Relaxed structures from a DFT study of gaseous Ru(C6H6)2; name: bis(benzene)ruthenium

They can include metastable forms and fragments. An ion may have rearranged or come apart. Learned potentials proposed many of the starting structures.

The neutral form of Ru(C6H6)2 (12 C, 12 H and 1 Ru atoms, singlet), relaxed in ωB97X-D3(BJ):
25
pbc="F F F"
Ru -0.045 0.252 -0.127
C -0.692 -2.347 1.221
C 0.084 -2.726 0.2
C 0.163 -1.734 -0.915
C -1.086 -1.128 -1.339
C -1.912 -0.725 -0.253
C -1.327 -1.006 1.046
H -0.938 -2.984 2.076
H 0.553 -3.712 0.116
H 0.906 -1.917 -1.699
H -1.345 -0.918 -2.38
H -2.85 -0.183 -0.401
H -1.84 -0.576 1.914
C 1.674 1.239 -1.031
C 2.034 0.871 0.306
C 1.217 1.271 1.377
C 0.037 2.04 1.115
C -0.275 2.473 -0.201
C 0.55 2.07 -1.282
H 2.269 0.869 -1.868
H 2.898 0.228 0.482
H 1.438 0.939 2.393
H -0.635 2.289 1.939
H -1.173 3.066 -0.382
H 0.295 2.349 -2.306

The cation of Ru(C6H6)2 (12 C, 12 H and 1 Ru atoms, charge +1, doublet), relaxed in ωB97X-D3(BJ):
25
pbc="F F F"
Ru -0.029 0.089 -0.056
C -0.625 -2.064 1.197
C 0.173 -2.456 0.142
C -0.049 -1.866 -1.155
C -1.233 -1.138 -1.438
C -2.054 -0.734 -0.353
C -1.651 -1.078 0.963
H -0.443 -2.428 2.211
H 1.012 -3.141 0.29
H 0.627 -2.116 -1.975
H -1.473 -0.842 -2.461
H -2.942 -0.121 -0.52
H -2.236 -0.709 1.809
C 1.717 1.123 -0.952
C 2.096 0.807 0.386
C 1.271 1.212 1.449
C 0.073 1.935 1.169
C -0.24 2.351 -0.152
C 0.587 1.941 -1.22
H 2.324 0.757 -1.782
H 2.986 0.204 0.573
H 1.51 0.931 2.476
H -0.597 2.2 1.989
H -1.141 2.938 -0.341
H 0.336 2.204 -2.249

The anion of Ru(C6H6)2 (12 C, 12 H and 1 Ru atoms, charge -1, doublet), relaxed in ωB97X-D3(BJ):
25
pbc="F F F"
Ru 0.061 0.375 -0.255
C -0.799 -2.684 1.219
C 0.11 -2.708 0.155
C 0.027 -1.738 -0.914
C -1.186 -0.942 -1.104
C -1.833 -0.687 0.184
C -1.747 -1.655 1.254
H -0.719 -3.403 2.043
H 0.925 -3.443 0.143
H 0.645 -1.942 -1.8
H -1.687 -0.811 -2.076
H -2.72 -0.039 0.188
H -2.413 -1.548 2.12
C 0.247 2.102 1.084
C -0.247 2.554 -0.178
C 0.443 2.185 -1.374
C 1.673 1.463 -1.287
C 2.143 1.026 -0.011
C 1.474 1.385 1.195
H -0.339 2.303 1.986
H -1.193 3.099 -0.231
H 0.058 2.5 -2.349
H 2.205 1.166 -2.196
H 3.032 0.39 0.039
H 1.843 1.049 2.165
